Relaxed structures: Fm-3m Al(110) on R-3m LaCuO2(11-20)

7 cells of Al(110) on 2 of LaCuO2(11-20), with [1-11] along [1-100]; the film is strained by −0.9% and −3.7% in the plane and +2.5% along its normal. The learned potential PET-MAD placed the film on the substrate, for up to three pairs of terminations. DFT then relaxed up to 6 Å on each side of the interface, with the rest of the substrate held and the rest of the film rigid, and the same atoms of each slab alone.

The interface (Al63Cu20La20O40), relaxed in r2SCAN+rVV10:
143
Lattice="-2.4254 6.178 0 -9.6824 -6.178 0 0 0 44.8" pbc="T T F"
La -10.89 -3.089 6.994
La -7.261 3.089 6.994
O -10.656 -0.858 7.08
O -4.602 -0.858 7.08
Cu -9.087 -0.001 7.145
Cu -3.033 -0.001 7.145
O -7.516 0.851 7.086
O -1.462 0.851 7.086
La -6.062 -0.003 8.739
La -0.008 -0.003 8.739
O -9.556 -3.694 8.789
Cu -7.867 -3.094 8.818
O -6.179 -2.49 8.786
O -5.927 2.484 8.789
Cu -4.239 3.084 8.818
O -2.551 3.688 8.786
La -10.892 -3.088 10.748
O -10.765 -0.662 10.717
O -4.711 -0.662 10.717
Cu -9.083 0 10.714
Cu -3.029 0 10.714
O -7.401 0.663 10.722
O -1.347 0.663 10.722
La -7.263 3.09 10.748
O -9.543 -3.747 12.627
Cu -7.868 -3.089 12.627
O -6.193 -2.431 12.627
La -6.054 0 12.627
La 0 0 12.627
O -5.915 2.431 12.627
Cu -4.24 3.089 12.627
O -2.565 3.746 12.627
La -4.841 -3.089 14.543
O -10.756 -0.658 14.543
O -4.702 -0.658 14.543
Cu -9.081 0 14.543
Cu -3.027 0 14.543
O -7.406 0.658 14.543
O -1.352 0.657 14.543
La -1.213 3.089 14.543
O -9.543 -3.747 16.459
Cu -7.868 -3.089 16.459
O -6.193 -2.431 16.459
La -6.054 0 16.459
La 0 0 16.459
O -5.915 2.432 16.459
Cu -4.24 3.089 16.459
O -2.565 3.746 16.459
La -4.841 -3.089 18.375
O -10.756 -0.658 18.375
O -4.702 -0.658 18.375
Cu -9.081 0 18.375
Cu -3.027 0 18.375
O -7.406 0.658 18.375
O -1.352 0.657 18.375
La -1.213 3.089 18.375
O -9.612 -3.69 20.327
Cu -7.948 -3.048 20.257
O -6.274 -2.449 20.255
La -12.015 0.036 20.273
La -6.094 -0.01 20.281
Cu -4.35 3.134 20.322
O -2.657 3.769 20.268
O -6.008 2.437 20.398
O -4.618 -0.795 22.013
Cu -2.91 -0.235 22.116
O -1.316 0.605 22.053
La -1.404 3.069 22.18
La -5.122 -3.176 22.322
O -10.736 -0.691 22.288
Cu -9.02 -0.094 22.323
O -7.322 0.566 22.339
O -3.125 3.698 23.807
La -5.526 0.17 23.946
O -6.329 -2.052 24.092
La -0.2 -0.051 24.058
O -6.033 2.595 24.19
Cu -4.983 4.376 24.23
O -1.094 2.112 24.414
Al -2.553 2.763 25.241
Cu -9.396 -3.295 25.601
Al -7.096 -2.277 25.664
Al -6.159 2.937 25.956
Al -2.819 -0.417 26.14
Al -7.806 -4.93 26.464
Al -10.795 -1.395 26.568
Al -6.852 0.345 26.704
Al -4.298 1.402 27.351
Al -3.632 3.965 27.492
Al -4.986 -1.332 27.603
Al -0.594 0.477 27.597
Al -8.194 2.329 27.786
Al -9.435 -3.138 28.005
Al -8.845 -0.468 28.094
Al -2.809 -0.443 29.079
Al -2.18 2.197 29.098
Al -5.822 3.07 29.095
Al -7.223 -2.192 29.332
Al -11.217 -1.334 29.266
Al -6.479 0.451 29.308
Al -7.964 -4.876 29.372
Al -4.946 -1.334 30.685
Al -0.618 0.437 30.68
Al -4.297 1.313 30.689
Al -8.105 2.202 30.723
Al -3.706 3.957 30.691
Al -9.577 -3.105 30.761
Al -8.834 -0.451 30.802
Al -7.971 -4.865 32.242
Al -7.28 -2.217 32.242
Al -11.086 -1.335 32.242
Al -2.784 -0.452 32.242
Al -6.59 0.43 32.242
Al -2.094 2.196 32.242
Al -5.9 3.078 32.242
Al -9.53 -3.102 33.703
Al -5.034 -1.336 33.703
Al -8.839 -0.454 33.703
Al -0.538 0.429 33.703
Al -4.343 1.311 33.703
Al -8.149 2.194 33.703
Al -3.653 3.959 33.703
Al -7.97 -4.87 35.115
Al -7.28 -2.223 35.115
Al -11.086 -1.34 35.115
Al -2.784 -0.457 35.115
Al -6.59 0.425 35.115
Al -2.094 2.19 35.115
Al -5.899 3.073 35.115
Al -9.529 -3.111 36.592
Al -5.033 -1.346 36.592
Al -8.839 -0.463 36.592
Al -0.537 0.42 36.592
Al -4.343 1.302 36.592
Al -8.149 2.185 36.592
Al -3.653 3.95 36.592
Al -7.973 -4.878 37.972
Al -7.282 -2.23 37.972
Al -11.088 -1.348 37.972
Al -2.786 -0.465 37.972
Al -6.592 0.417 37.972
Al -2.096 2.183 37.972
Al -5.902 3.065 37.972

The strained slab of Fm-3m Al(110) alone (Al63), relaxed in r2SCAN+rVV10:
63
Lattice="-2.4254 6.178 0 -9.6824 -6.178 0 0 0 25.6" pbc="T T F"
Al -7.981 -4.875 6.962
Al -7.29 -2.227 6.962
Al -11.096 -1.344 6.962
Al -2.794 -0.462 6.962
Al -6.6 0.421 6.962
Al -2.104 2.186 6.962
Al -5.91 3.068 6.962
Al -9.539 -3.11 8.338
Al -5.042 -1.344 8.338
Al -8.848 -0.462 8.338
Al -0.546 0.421 8.338
Al -4.352 1.303 8.338
Al -8.158 2.186 8.338
Al -3.662 3.951 8.338
Al -7.981 -4.874 9.832
Al -7.29 -2.227 9.832
Al -11.096 -1.344 9.832
Al -2.794 -0.462 9.832
Al -6.6 0.421 9.832
Al -2.104 2.186 9.832
Al -5.91 3.069 9.832
Al -9.538 -3.109 11.29
Al -5.042 -1.344 11.29
Al -8.848 -0.461 11.29
Al -0.546 0.421 11.29
Al -4.352 1.304 11.29
Al -8.158 2.187 11.29
Al -3.662 3.952 11.29
Al -7.98 -4.873 12.797
Al -7.29 -2.226 12.797
Al -11.096 -1.343 12.797
Al -2.794 -0.461 12.797
Al -6.6 0.422 12.797
Al -2.103 2.187 12.797
Al -5.909 3.07 12.797
Al -9.539 -3.11 14.258
Al -5.043 -1.345 14.258
Al -8.849 -0.462 14.258
Al -0.547 0.42 14.258
Al -4.353 1.303 14.258
Al -8.159 2.185 14.258
Al -3.663 3.95 14.258
Al -7.979 -4.879 15.669
Al -7.289 -2.231 15.669
Al -11.095 -1.349 15.669
Al -2.793 -0.466 15.669
Al -6.599 0.417 15.669
Al -2.103 2.182 15.669
Al -5.909 3.064 15.669
Al -9.539 -3.119 17.146
Al -5.043 -1.354 17.146
Al -8.849 -0.471 17.146
Al -0.547 0.411 17.146
Al -4.353 1.294 17.146
Al -8.158 2.176 17.146
Al -3.662 3.941 17.146
Al -7.982 -4.887 18.527
Al -7.292 -2.239 18.527
Al -11.098 -1.356 18.527
Al -2.796 -0.474 18.527
Al -6.602 0.409 18.527
Al -2.106 2.174 18.527
Al -5.911 3.057 18.527
